Relaxed structures: amorphous SiO2/HfO2 with an oxide layer of 75% Na and 25% Al

Each slab has the added oxide between SiO2 below and HfO2 above. Learned potentials melted, quenched and relaxed it. DFT then relaxed only its middle, for up to 12 steps.

A slab (Al2Hf24Na6O102Si24), relaxed in r2SCAN:
158
Lattice="10.5 0 0 0 10.5 0 0 0 28" pbc="T T F"
O 4.412 6.795 5.182
O 7.144 5.593 5.283
O 6.762 8.245 5.321
O 9.366 8.758 5.33
O 7.743 0.365 5.516
O 1.712 7.989 5.512
O 1.966 5.513 5.718
Si 6.051 6.814 5.697
O 9.973 4.476 5.764
Si 2.872 6.86 5.902
Si 7.913 9.271 5.91
O 7.751 3.126 6.061
Si 8.308 4.665 6.086
Si 0.274 8.526 6.15
O 5.55 1.588 6.191
Si 7.18 1.645 6.391
Si 0.908 4.649 6.623
O 0.64 10.018 6.641
O 3.124 0.401 6.742
O 1.903 3.441 7.146
Si 4.538 0.977 7.309
O 5.881 6.712 7.308
O 10.245 7.582 7.349
O 8.402 5.485 7.484
O 3.268 7.054 7.48
Si 1.796 0.036 7.612
O 7.734 9.245 7.559
O 4.245 4.676 7.684
O 7.498 1.3 7.969
O 0.429 5.288 8.056
Si 4.544 6.226 8.066
Si 9.655 6.299 8.134
Si 3.195 3.532 8.158
O 5.365 10.351 8.159
O 4.045 2.17 8.267
O 1.057 1.199 8.506
Si 6.973 10.341 8.517
O 2.264 9.379 8.657
Na 1.719 7.261 9.355
Na 8.637 2.942 9.49
O 4.698 6.423 9.601
O 9.248 6.541 9.633
O 2.68 3.998 9.694
O 7.416 10.326 10.017
Si 0.631 0.957 10.108
Si 2.748 9.629 10.284
O 10.364 9.982 10.369
O 4.349 9.561 10.502
O 10.386 2.232 10.563
O 2.188 0.626 10.676
O 0.869 5.733 10.761
Si 2.176 4.813 11.069
Si 9.802 6.066 11.14
Si 4.938 6.118 11.206
O 2.105 8.553 11.254
O 8.98 4.629 11.374
O 5.748 4.727 11.424
Si 7.52 0.342 11.577
O 7.919 1.939 11.635
O 3.356 5.811 11.579
O 5.732 7.512 11.55
O 9.737 7.572 11.786
Si 9.994 9.206 11.799
Si 5.156 9.023 11.857
Na 3.184 2.091 12.046
O 6.108 10.33 12.163
O 1.712 3.866 12.288
O 8.575 9.877 12.287
Si 8.631 3.303 12.403
O 0.425 9.694 12.99
Si 5.826 4.243 13.067
O 4.265 8.783 13.128
O 4.918 2.899 13.323
O 9.946 2.943 13.28
O 7.403 3.796 13.304
Hf 2.363 9.353 13.385
Si 0.644 4.054 13.585
O 10.295 5.456 13.601
O 2.899 0.703 13.875
O 5.412 5.513 13.871
Na 9.364 9.846 14.742
O 2.207 8.134 14.818
Hf 4.295 1.742 14.907
O 1.561 3.951 14.873
Na 3.962 6.68 14.906
Al 9.588 6.165 15.111
O 9.985 7.814 15.3
O 5.542 0.383 15.357
O 8.149 5.681 16.018
O 2.973 2.013 16.447
O 5.407 2.785 16.486
O 0.147 5.803 16.535
Na 6.735 7.819 16.476
Hf 1.169 7.91 16.543
O 7.89 9.822 16.48
O 7.955 2.586 16.57
O 5.457 5.93 16.675
O 0.193 9.828 16.657
Hf 6.811 0.915 16.888
O 0.383 2.489 16.858
Hf 1.429 4.268 16.921
Hf 6.769 4.388 16.884
O 2.576 6.366 16.976
Hf 1.569 0.697 17.311
O 2.652 9.36 17.314
Hf 4.175 6.069 18.133
Hf 9.177 9.551 18.09
Hf 4.13 2.519 18.173
Hf 9.316 2.58 18.163
O 2.978 4.154 18.165
Hf 9.284 6.135 18.162
O 8.178 7.762 18.235
O 5.369 0.604 18.379
O 8.146 4.419 18.363
O 8.157 0.863 18.481
O 0.227 7.786 18.498
O 4.805 8.005 18.517
Al 3.977 9.71 18.495
O 5.471 4.258 18.636
O 0.194 4.351 18.621
O 0.136 0.815 18.712
O 2.94 0.89 18.753
O 4.233 2.585 20.291
O 9.487 2.584 20.267
O 4.232 6.084 20.29
O 9.486 6.082 20.267
O 4.232 9.584 20.291
O 9.485 9.583 20.267
O 1.515 2.577 20.476
O 6.76 2.586 20.475
O 1.514 6.079 20.474
O 6.759 6.084 20.476
O 1.515 9.579 20.477
O 6.757 9.585 20.477
Hf 0.4 0.828 20.755
Hf 5.645 0.835 20.772
Hf 0.4 4.328 20.752
Hf 5.645 4.334 20.773
Hf 0.4 7.829 20.753
Hf 5.645 7.833 20.773
Hf 2.98 2.578 21.874
Hf 8.237 2.583 21.855
Hf 2.979 6.078 21.872
Hf 8.237 6.082 21.855
Hf 2.98 9.578 21.874
Hf 8.236 9.583 21.855
O 4.275 0.832 22.247
O 9.528 0.833 22.223
O 4.276 4.332 22.248
O 9.531 4.33 22.223
O 4.276 7.83 22.247
O 9.529 7.833 22.222
O 1.832 0.828 22.295
O 7.089 0.836 22.29
O 1.832 4.328 22.29
O 7.091 4.335 22.291
O 1.832 7.828 22.291
O 7.09 7.833 22.289

A slab (Al2Hf24Na6O102Si24), relaxed in r2SCAN:
158
Lattice="10.5 0 0 0 10.5 0 0 0 28" pbc="T T F"
O 4.008 6.889 5.182
O 0.987 2.714 5.32
O 1.86 5.415 5.308
O 1.375 8.033 5.366
O 0.278 0.039 5.513
O 5.607 4.732 5.552
O 6.736 7.254 5.567
O 9.162 8.438 5.72
Si 2.464 6.873 5.779
O 5.872 1.86 5.903
Si 0.933 4.253 5.942
Si 5.41 6.345 5.876
O 9.908 4.815 6.047
Si 0.179 8.973 6.019
Si 1.073 1.298 6.172
O 6.916 9.828 6.166
O 2.594 0.757 6.393
Si 6.163 3.413 6.37
O 7.766 3.491 6.388
Si 7.649 8.38 6.358
Si 6.219 0.589 6.9
Si 8.824 4.387 7.188
O 2.664 7.051 7.399
O 1.383 4.031 7.471
O 5.21 6.527 7.475
O 4.829 0.07 7.596
O 0.377 8.959 7.618
O 0.527 1.597 7.702
Si 3.307 0.58 7.848
O 5.564 3.476 7.87
O 8.032 5.595 7.868
O 7.292 1.156 8.012
O 7.77 8.082 7.968
Si 3.836 6.4 8.326
O 9.531 3.603 8.428
O 3.46 4.846 8.449
O 3.392 2.081 8.47
Si 0.557 3.048 8.45
Si 4.21 3.451 8.734
O 2.446 10.055 8.81
Si 7.734 6.768 8.899
Si 1.086 9.257 9.027
Si 7.729 0.846 9.586
O 4.09 7.253 9.667
O 9.104 6.686 9.827
O 1.28 7.86 9.818
O 8.303 9.796 9.758
O 6.536 6.483 9.915
O 8.907 1.821 10.003
O 0.908 3.019 10.009
O 0.311 10.22 10.086
O 4.465 3.354 10.343
Si 5.218 6.922 10.821
O 6.693 0.902 10.879
Si 9.71 5.701 10.879
Si 9.469 9.766 10.889
Al 9.915 2.751 11.024
Na 2.626 1.854 11.106
O 9.114 4.338 11.241
Si 0.907 7.795 11.408
O 4.498 5.681 11.583
O 0.56 6.145 11.601
O 9.873 8.362 11.597
Si 4.544 4.082 11.825
O 5.698 7.959 11.892
O 9.021 0.212 12.09
Si 7.457 0.664 12.348
O 1.94 8.426 12.363
O 6.005 3.881 12.489
O 0.08 2.462 12.563
O 3.389 3.577 12.809
O 2.196 0.961 13.078
O 7.685 2.056 13.145
Na 1.42 4.646 13.334
O 6.9 10.029 13.291
Al 5.776 8.72 13.489
Si 0.825 1.657 13.73
Si 6.391 2.852 13.714
O 4.208 9.297 13.794
O 5.224 1.765 13.922
Hf 2.377 9.507 14.092
Na 5.703 5.722 14.297
O 0.181 0.427 14.561
Hf 3.402 2.073 14.704
O 1.468 2.834 14.708
O 6.413 7.735 14.801
Na 8.547 9.778 14.924
O 6.615 3.77 14.999
O 1.631 8.036 15.14
O 2.644 0.479 15.578
O 4.295 2.677 16.421
O 9.745 2.105 16.561
O 4.553 9.06 16.639
O 9.914 9.252 16.627
Hf 0.597 0.589 16.725
Na 5.646 0.564 16.666
O 5.234 5.8 16.747
O 10.386 6.036 16.705
Na 0.791 3.88 16.785
Hf 6.102 7.847 16.808
Hf 0.89 7.768 16.935
Hf 6.126 3.802 16.999
O 7.217 9.574 17.064
O 6.927 2.096 17.639
O 7.888 4.45 17.56
O 1.673 9.613 17.737
O 1.69 1.835 17.79
O 2.545 7.254 17.931
O 2.597 4.351 17.991
O 7.736 7.28 17.976
Hf 8.797 2.465 18.209
Hf 9.159 5.827 18.246
Hf 3.388 2.487 18.328
Hf 3.846 5.803 18.3
Hf 3.537 9.244 18.292
Hf 8.729 9.176 18.254
O 9.713 0.547 18.651
O 4.375 0.604 18.691
O 5.023 4.013 18.782
O 10.053 4.038 18.825
O 4.953 7.646 18.796
O 10.161 7.662 18.792
O 3.621 2.33 20.433
O 8.872 2.333 20.422
O 3.621 5.829 20.433
O 8.875 5.835 20.419
O 3.618 9.337 20.433
O 8.872 9.344 20.419
O 0.903 2.334 20.624
O 6.15 2.331 20.627
O 0.904 5.832 20.621
O 6.15 5.834 20.619
O 0.901 9.336 20.626
O 6.147 9.334 20.62
Hf 5.033 0.583 20.916
Hf 10.287 0.586 20.906
Hf 5.036 4.082 20.913
Hf 10.289 4.082 20.904
Hf 5.035 7.583 20.914
Hf 10.291 7.583 20.902
Hf 2.373 2.331 22.019
Hf 7.627 2.332 22.009
Hf 2.372 5.829 22.017
Hf 7.626 5.834 22.003
Hf 2.371 9.333 22.02
Hf 7.624 9.335 22.005
O 1.226 0.584 22.44
O 3.669 0.582 22.394
O 6.479 0.581 22.438
O 8.921 0.586 22.382
O 1.225 4.083 22.44
O 3.67 4.079 22.389
O 6.48 4.087 22.434
O 8.92 4.085 22.375
O 1.228 7.581 22.435
O 3.67 7.582 22.389
O 6.481 7.585 22.433
O 8.922 7.586 22.372

A slab (Al2Hf24Na6O102Si24), relaxed in r2SCAN:
158
Lattice="10.5 0 0 0 10.5 0 0 0 28" pbc="T T F"
O 7.545 0.778 5.252
O 10.329 0.141 5.368
O 1.851 8.677 5.48
O 4.796 1.503 5.596
O 2.276 0.732 5.746
O 2.401 5.958 5.698
O 6.737 3.185 5.764
Si 8.825 0.057 5.981
Si 6.364 1.635 6.009
O 4.416 7.71 5.981
O 8.548 8.969 5.976
Si 2.773 7.508 6.134
Si 1.202 10.078 6.074
O 6.147 5.694 6.176
O 2.776 3.269 6.256
Si 3.366 1.736 6.363
O 0.393 4.509 6.712
Si 2.027 4.667 6.666
Si 6.69 4.343 6.877
O 9.346 6.672 6.917
Si 5.548 6.995 6.938
Si 8.456 7.984 7.242
O 8.212 4.478 7.419
O 6.854 7.806 7.45
O 8.913 0.657 7.513
Si 9.656 5.201 7.528
O 6.475 1.238 7.592
O 2.497 7.604 7.733
O 0.888 9.844 7.664
O 3.584 1.217 7.879
O 5.593 3.934 8.019
O 2.55 5.073 8.154
O 4.798 6.534 8.298
O 9.142 8.653 8.546
Si 7.773 1.135 8.575
Si 3.217 6.475 8.644
Si 0.05 9.358 8.966
O 7.885 2.648 9.082
O 10.115 5.268 9.075
Si 6.459 3.439 9.375
Si 4.062 1.423 9.497
O 0.62 8.038 9.803
O 7.537 0.284 9.911
O 5.354 2.381 9.859
O 7.296 4.764 9.944
O 4.439 10.414 9.901
Na 6.641 7.077 9.986
Si 8.874 5.079 10.191
O 3.012 6.729 10.194
O 10.389 10.449 10.179
O 8.791 6.658 10.612
O 3.064 2.01 10.652
Si 10.235 7.352 10.989
O 5.043 8.154 11.007
O 5.23 5.566 11.122
O 1.682 3.989 11.241
O 9.497 4.178 11.35
Si 4.225 6.749 11.303
Si 4.688 9.707 11.366
Si 7.275 0.817 11.486
O 0.551 6.256 11.848
Si 10.029 10.122 11.768
O 7.095 2.326 11.893
Si 2.688 2.93 11.959
Si 0.428 4.622 12.009
O 9.782 8.537 11.967
O 6.085 10.334 11.998
O 8.701 0.388 12.233
O 3.528 9.816 12.405
Na 6.293 4.281 12.477
O 3.523 6.776 12.756
O 0.728 10.346 12.819
O 3.765 3.766 12.891
O 1.889 2.041 13.058
Na 1.997 8.369 13.074
O 0.414 4.074 13.485
Al 3.835 5.392 13.741
Si 1.195 0.911 13.975
Na 8.233 1.953 13.991
Na 4.586 10.289 14.234
O 5.431 5.378 14.552
O 10.345 1.066 14.919
Na 4.737 2.945 14.859
Al 0.806 4.923 14.899
O 2.47 5.549 14.898
O 2.386 0.444 14.98
O 9.844 5.826 15.056
O 6.099 1.236 15.155
Hf 5.976 5.886 16.427
O 1.019 4.058 16.452
O 7.724 6.995 16.495
O 4.255 7.119 16.502
O 7.897 9.624 16.584
Hf 9.684 0.198 16.746
O 7.605 4.443 16.657
O 0.844 9.398 16.682
O 4.376 4.478 16.76
O 4.384 10.014 16.808
Hf 6.361 0.476 16.859
Hf 9.297 5.779 16.871
Hf 2.429 0.288 16.999
Hf 2.711 5.839 16.998
O 0.825 6.567 17.027
O 8.279 1.612 17.213
O 0.586 1.331 17.664
O 2.929 2.099 17.71
O 5.914 2.034 18.068
Hf 0.996 3.17 18.179
Hf 7.68 3.236 18.224
Hf 7.758 8.3 18.195
Hf 4.395 8.412 18.195
Hf 4.404 3.301 18.337
O 6.016 7.187 18.289
Hf 0.779 8.162 18.297
O 9.608 4.158 18.517
O 9.428 7.141 18.471
O 2.698 7.249 18.498
O 9.579 9.691 18.65
O 2.573 4.489 18.708
O 2.548 9.726 18.727
O 6.161 9.707 18.71
O 6.093 4.476 18.788
O 0.836 3.286 20.376
O 4.337 3.286 20.374
O 7.839 3.288 20.372
O 0.829 8.537 20.369
O 4.338 8.536 20.369
O 7.848 8.538 20.369
O 0.836 0.565 20.563
O 4.337 0.561 20.565
O 7.839 0.564 20.56
O 0.834 5.812 20.565
O 4.335 5.811 20.566
O 7.836 5.814 20.561
Hf 2.583 4.697 20.859
Hf 6.087 4.698 20.856
Hf 9.584 4.695 20.856
Hf 6.09 9.949 20.85
Hf 9.587 9.945 20.854
Hf 2.584 9.95 20.852
Hf 0.836 2.03 21.958
Hf 4.337 2.033 21.955
Hf 7.839 2.031 21.954
Hf 0.833 7.284 21.953
Hf 4.337 7.283 21.952
Hf 7.838 7.283 21.952
O 2.587 3.326 22.331
O 6.088 3.325 22.327
O 9.582 3.323 22.33
O 2.583 8.577 22.32
O 6.089 8.576 22.32
O 9.587 8.575 22.332
O 2.586 0.884 22.38
O 6.088 0.884 22.378
O 9.587 0.88 22.381
O 2.585 6.137 22.381
O 6.087 6.136 22.379
O 9.584 6.132 22.381

A slab (Al2Hf24Na6O102Si24), relaxed in r2SCAN:
158
Lattice="10.5 0 0 0 10.5 0 0 0 28" pbc="T T F"
O 6.318 6.711 5.232
O 3.939 5.173 5.255
O 8.316 8.392 5.41
O 1.421 1.264 5.486
O 9.181 1.003 5.552
O 1.202 4.577 5.55
O 3.978 0.631 5.686
O 8.992 4.563 5.748
O 5.67 9.144 5.718
O 0.269 9.429 5.686
O 10.44 6.802 5.758
O 6.534 1.057 5.911
Si 5.37 5.598 5.923
Si 6.825 8.054 5.993
Si 0.126 0.5 6.069
O 6.305 4.277 6.08
Si 2.709 4.539 6.142
Si 9.786 8.22 6.117
Si 10.389 5.257 6.231
Si 5.329 0.082 6.361
Si 2.78 1.459 6.355
O 3.137 3.019 6.44
Si 7.97 1.132 6.633
Si 7.769 4.099 6.738
O 8.038 2.604 7.268
O 4.993 6.322 7.324
O 2.613 5.385 7.527
O 7.034 8.044 7.622
O 0.086 0.824 7.682
O 9.595 8.329 7.732
O 8.042 10.459 7.745
O 2.591 0.856 7.856
O 10.423 5.112 7.865
O 5.168 0.045 7.984
O 7.86 4.992 8.088
Si 8.206 8.943 8.311
Si 3.793 6.082 8.367
O 3.071 7.557 8.477
Si 1.27 0.757 8.783
Si 9.235 4.966 8.957
O 1.283 9.688 9.225
Si 4.689 10.492 9.528
Si 2.337 8.494 9.562
O 4.289 5.478 9.781
O 1.093 1.84 9.923
O 9.231 3.642 9.929
O 8.133 8.767 9.904
O 9.582 6.144 10.08
O 3.645 9.357 10.06
O 4.069 1.343 10.184
O 6.047 10.151 10.305
O 5.881 7.452 10.588
O 1.683 7.532 10.652
Si 6.775 8.81 10.799
Si 5.05 6.139 11.123
Al 0.16 6.939 11.283
Si 0.951 1.579 11.506
Si 8.928 3.369 11.5
O 7.412 2.787 11.626
Na 2.573 4.662 11.691
O 6.233 5.139 11.694
Si 3.989 1.661 11.794
O 0.685 0.068 11.868
O 4.692 3.118 11.888
O 10.201 2.46 12.043
O 2.383 2.06 12.161
O 3.957 6.387 12.228
Na 3.703 8.651 12.188
Si 6.18 3.622 12.336
O 10.146 8.244 12.357
O 7.027 8.929 12.362
O 8.915 4.594 12.569
O 0.66 5.792 12.636
O 4.608 0.516 12.717
Na 7.68 6.761 12.722
Si 0.437 9.453 13.065
O 1.968 9.175 13.605
Si 10 5.218 13.662
O 6.234 3.481 13.919
Hf 6.194 9.95 13.914
Na 2.531 6.796 14.066
O 7.716 0.832 14.166
O 4.7 8.691 14.232
Na 0.576 1.881 14.326
O 10.177 10.211 14.267
O 9.097 6.36 14.412
O 0.131 4.147 14.69
O 7.562 8.853 15.091
Hf 3.261 9.643 15.175
Al 8.781 10.207 15.332
O 5.365 0.771 15.441
Hf 6.925 2.263 15.372
O 8.104 3.749 15.923
Hf 8.486 7.249 16.151
O 2.375 8.275 16.182
O 2.858 0.651 16.506
O 8.412 1.02 16.529
O 0.475 1.986 16.504
Hf 9.91 3.674 16.628
O 9.563 8.849 16.59
O 9.854 5.748 16.914
O 4.653 9.204 16.962
O 6.27 2.411 17.397
Hf 4.756 0.984 17.493
O 6.982 7.207 17.478
Hf 1.739 1.738 17.981
O 1.026 3.896 18.126
Hf 2.861 8.771 18.087
O 3.551 2.481 18.174
Hf 7.86 1.503 18.377
Hf 5.824 8.546 18.43
O 1.305 10.192 18.413
O 6.444 10.488 18.443
Na 6.83 4.881 18.473
O 1.39 7.434 18.517
Hf 10.263 8.938 18.484
Hf 0.434 5.745 18.595
O 8.849 3.294 18.685
O 4.162 7.393 18.874
O 9.358 7.095 18.986
O 3.864 10.356 18.999
O 9.11 10.48 18.979
O 0.055 1.751 20.563
O 5.306 1.752 20.565
O 0.056 5.261 20.56
O 5.306 5.257 20.564
O 0.058 8.759 20.562
O 5.306 8.758 20.564
O 2.779 1.762 20.758
O 8.028 1.762 20.758
O 2.779 5.261 20.759
O 8.027 5.261 20.757
O 2.779 8.76 20.757
O 8.03 8.76 20.758
Hf 3.894 0.011 21.047
Hf 9.144 0.011 21.045
Hf 9.142 3.513 21.047
Hf 3.894 7.012 21.048
Hf 9.144 7.011 21.045
Hf 3.893 3.511 21.051
Hf 1.308 1.758 22.147
Hf 6.558 1.758 22.149
Hf 1.307 5.26 22.146
Hf 6.559 5.26 22.149
Hf 1.308 8.759 22.147
Hf 6.56 8.759 22.148
O 0.015 0.011 22.519
O 5.266 0.011 22.52
O 0.015 3.512 22.516
O 5.265 3.51 22.522
O 0.014 7.012 22.519
O 5.265 7.014 22.52
O 2.455 0.01 22.571
O 7.707 0.01 22.571
O 2.456 3.51 22.575
O 7.706 3.512 22.574
O 2.456 7.01 22.572
O 7.707 7.009 22.573

A slab (Al2Hf24Na6O102Si24), relaxed in r2SCAN:
158
Lattice="10.5 0 0 0 10.5 0 0 0 28" pbc="T T F"
O 1.486 5.811 5.073
O 2.027 2.975 5.329
O 1.448 0.438 5.366
O 0.643 8.482 5.429
O 9.312 0.175 5.747
O 3.98 1.221 5.744
O 10.128 4.132 5.825
Si 1.259 4.335 5.786
O 6.756 0.891 5.909
Si 1.515 7.2 5.982
O 5.111 9.277 5.99
Si 0.287 9.986 5.988
Si 2.407 1.551 6.062
O 3.102 7.544 6.195
Si 5.26 0.381 6.315
Si 8.188 0.898 6.721
Si 4.492 8.036 6.873
O 8.543 2.497 7.048
O 7.865 5.227 7.002
Si 9.067 4.085 7.081
O 5.612 6.841 7.069
O 1.867 4.511 7.289
O 0.76 6.857 7.388
O 0.387 9.993 7.612
O 2.063 1.444 7.693
O 5.217 0.581 7.915
Si 6.961 6.324 7.868
O 8.077 10.421 8.067
Si 0.943 5.465 8.209
O 10.018 4.666 8.332
O 7.754 7.709 8.3
O 4.125 8.691 8.33
Si 0.948 0.635 8.613
Si 7.708 9.162 9.027
Si 4.861 9.972 9.023
O 10.311 1.656 9.152
O 6.543 5.402 9.171
O 6.223 9.315 9.609
O 8.27 3.409 9.726
O 1.544 5.694 9.673
O 1.636 10.332 9.833
O 5.721 2.931 9.984
Si 6.837 4.102 10.133
O 4.381 0.485 10.193
Si 9.515 2.522 10.284
O 8.702 9.16 10.281
Na 2.711 3.84 10.602
Si 5.046 1.772 11.012
O 0.161 3.456 10.962
Si 1.082 6.526 11.021
O 10.049 7.056 11.015
O 2.027 7.834 10.983
Si 1.711 9.439 11.199
O 8.896 1.561 11.418
Si 9.474 8.501 11.523
O 6.913 4.661 11.665
O 3.953 2.544 11.836
O 6.32 1.132 11.852
O 0.219 9.48 11.866
O 1.254 5.406 12.186
O 2.824 9.998 12.16
Si 0.219 4.122 12.482
Si 7.73 1.443 12.556
O 9.264 4.775 12.861
O 8.563 8.35 12.855
Si 7.663 4.431 13.116
Na 2.55 1.668 13.18
O 7.628 2.813 13.426
O 8.331 0.348 13.577
O 0.662 3.071 13.559
Na 6.338 7.298 13.676
Al 3.379 9.272 13.658
O 4.178 7.769 13.912
Si 8.495 9.332 14.206
O 4.362 0.061 14.299
O 7.11 5.262 14.342
Na 10.431 1.053 14.472
O 1.926 9.286 14.599
Na 4.146 3.938 15.007
O 7.128 8.986 14.975
Na 9.695 4.565 15.161
O 9.752 9.272 15.179
O 2.758 5.656 15.332
O 2.992 2.036 15.396
Al 3.81 7.028 15.424
Si 3.97 0.77 15.653
Hf 1.093 9.059 16.316
O 5.309 6.857 16.442
O 5.351 0.99 16.541
O 0.344 7.115 16.641
O 0.489 0.625 16.675
O 3.076 0.029 16.848
O 5.729 3.847 16.816
O 0.55 3.891 16.79
O 8.256 3.869 16.888
O 2.884 7.71 16.851
O 8.084 0.487 16.964
O 8.075 7.296 16.978
Hf 7.217 9.124 17.003
Hf 1.788 5.621 17.111
Hf 6.894 5.573 17.134
Hf 1.758 2.223 17.198
O 3.006 3.887 17.235
Hf 6.955 2.226 17.325
O 5.571 9.142 18.084
O 0.228 9.126 18.299
Hf 9.688 0.413 18.368
Hf 9.673 3.914 18.434
Hf 9.65 7.32 18.371
Hf 4.274 7.455 18.385
Hf 4.326 0.308 18.488
Hf 4.489 3.917 18.495
O 0.295 2.158 18.683
O 0.29 5.624 18.688
O 5.593 5.679 18.667
O 3.019 1.952 18.83
O 5.601 2.131 18.791
O 8.245 5.577 18.834
O 3.035 5.805 18.817
O 8.289 9.148 18.82
O 8.28 2.182 18.888
O 3.226 9.14 19.021
O 9.451 0.394 20.54
O 4.208 3.886 20.549
O 9.453 3.891 20.543
O 9.455 7.388 20.544
O 4.204 0.384 20.552
O 4.208 7.379 20.555
O 1.677 0.379 20.736
O 6.923 0.394 20.744
O 1.677 3.879 20.738
O 6.926 3.896 20.748
O 1.681 7.378 20.743
O 6.926 7.391 20.747
Hf 2.793 2.131 21.029
Hf 8.039 2.143 21.028
Hf 2.795 5.627 21.033
Hf 8.041 5.643 21.033
Hf 2.794 9.13 21.034
Hf 8.038 9.143 21.027
Hf 0.204 0.381 22.124
Hf 5.455 0.389 22.137
Hf 0.205 3.879 22.127
Hf 5.455 3.889 22.139
Hf 0.206 7.38 22.128
Hf 5.457 7.386 22.142
O 4.161 2.139 22.506
O 9.411 2.139 22.5
O 4.158 5.631 22.515
O 9.409 5.637 22.506
O 4.158 9.136 22.513
O 9.408 9.143 22.498
O 1.353 2.128 22.55
O 6.604 2.14 22.559
O 1.35 5.626 22.552
O 6.603 5.643 22.565
O 1.349 9.129 22.551
O 6.601 9.14 22.556

A slab (Al2Hf24Na6O102Si24), relaxed in r2SCAN:
158
Lattice="10.5 0 0 0 10.5 0 0 0 28" pbc="T T F"
O 3.78 10.468 5.14
O 1.109 0.936 5.219
O 9.047 0.356 5.43
O 6.567 9.819 5.399
O 8.426 7.992 5.557
Si 2.573 0.771 5.9
Si 8.095 9.594 5.931
Si 10.237 1.318 6.054
O 10.096 2.97 6.064
O 6.473 6.124 6.056
Si 5.128 10.182 6.064
O 3.135 2.263 6.238
O 8.878 5.301 6.303
Si 7.968 6.648 6.413
O 5.051 3.951 6.584
O 5.435 1.147 6.746
O 4.681 8.892 6.95
Si 4.541 2.48 7.034
Si 9.962 4.317 7.026
Si 5.628 5.337 7.207
O 0.673 5.413 7.306
O 2.347 10.496 7.335
O 8.275 9.634 7.544
O 10.433 0.871 7.609
O 2.32 7.533 7.724
O 4.578 6.407 7.814
O 7.896 7.128 7.982
Si 3.906 7.888 7.963
Si 0.96 6.769 8.2
O 10.276 7.886 8.187
Si 1.273 0.52 8.44
O 6.603 4.826 8.405
O 9.624 3.639 8.473
Si 8.754 8.41 8.496
O 4.354 2.448 8.641
O 1.397 2.128 8.986
Si 10.431 2.681 9.536
O 4.143 8.094 9.559
O 1.141 10.1 9.725
O 0.706 6.173 9.75
Si 6.937 4.989 9.962
O 8.631 8.938 10
Si 5.294 2.505 10.108
O 8.509 5.396 10.23
O 6.727 3.409 10.34
O 9.84 1.397 10.377
O 5.622 1.063 10.587
Si 10.09 5.333 10.64
O 5.839 6.038 10.552
Na 2.331 3.328 10.728
O 0.17 3.807 10.676
Si 5.064 7.482 10.802
O 6.259 8.549 10.874
Si 0.592 0.438 11.068
O 4.408 3.405 11.17
Si 7.761 8.741 11.362
Na 7.683 1.557 11.532
O 1.719 1.313 11.716
Na 3.943 0.544 11.973
O 10.455 9.819 12.034
O 8.352 7.452 12.095
O 10.237 5.726 12.194
O 4.195 7.492 12.152
O 7.724 9.952 12.442
Si 4.173 3.789 12.777
O 2.65 4.239 12.811
Na 2.065 6.335 12.753
Si 9.362 6.756 13.132
O 2.21 9.126 13.234
Si 0.607 9.247 13.424
O 4.402 2.295 13.52
Na 1.279 2.595 13.546
O 5.182 4.778 13.555
O 0.077 7.722 13.619
O 5.35 9.873 13.633
Si 6.951 9.816 13.927
Hf 3.926 8.53 13.968
O 9.754 2.405 14.338
O 8.607 6.101 14.351
O 7.277 8.402 14.614
O 0.123 10.071 14.681
O 7.534 0.529 14.788
O 3.766 6.824 14.958
Si 4.011 2.122 15.087
O 2.585 1.379 15.22
Al 4.809 5.34 15.195
Hf 9.368 0.966 15.409
Na 8.732 4.118 15.432
O 3.83 3.672 15.668
O 3.408 9.214 15.866
O 5.049 1.365 16.044
O 6.379 5.713 16.036
Hf 7.807 7.078 16.036
O 9.32 6.002 16.77
Hf 2.468 0.23 16.92
O 8.892 2.181 17.044
O 4.171 5.64 16.95
O 0.425 0.517 17.052
O 5.79 9.014 17.059
Hf 3.256 7.528 17.173
Al 5.326 0.214 17.287
O 0.75 3.92 17.257
O 8.59 8.948 17.271
Hf 2.805 4.115 17.431
O 1.85 6.088 17.696
O 1.683 8.849 17.695
O 2.251 2.122 17.944
Hf 0.268 2.212 18.246
O 6.689 3.851 18.204
Hf 10.441 5.58 18.24
O 3.919 0.126 18.328
O 6.714 0.556 18.347
Hf 5.655 5.536 18.322
O 7.103 6.965 18.277
Hf 10.325 9.255 18.295
Hf 7.667 2.292 18.606
Hf 6.955 8.898 18.573
O 4.342 7.334 18.834
O 4.084 4.103 18.921
O 9.471 0.527 18.999
O 9.433 3.769 18.96
O 9.855 7.425 18.966
O 0.372 2.152 20.508
O 5.625 2.153 20.513
O 0.375 5.649 20.506
O 5.624 5.654 20.514
O 0.374 9.15 20.508
O 5.628 9.15 20.512
O 3.1 2.155 20.71
O 8.345 2.154 20.701
O 3.098 5.656 20.708
O 8.348 5.656 20.701
O 3.097 9.157 20.71
O 8.349 9.154 20.702
Hf 4.213 0.405 21.001
Hf 9.463 0.405 20.989
Hf 4.214 3.907 20.998
Hf 9.462 3.904 20.987
Hf 4.212 7.407 21
Hf 9.464 7.405 20.988
Hf 1.626 2.154 22.094
Hf 6.879 2.152 22.095
Hf 1.626 5.652 22.094
Hf 6.881 5.655 22.095
Hf 1.624 9.153 22.095
Hf 6.881 9.151 22.095
O 0.333 0.404 22.463
O 2.773 0.405 22.525
O 5.587 0.403 22.47
O 8.029 0.403 22.517
O 0.333 3.905 22.462
O 2.774 3.905 22.522
O 5.586 3.907 22.471
O 8.027 3.905 22.514
O 0.332 7.404 22.463
O 2.772 7.405 22.523
O 5.586 7.409 22.47
O 8.029 7.403 22.518
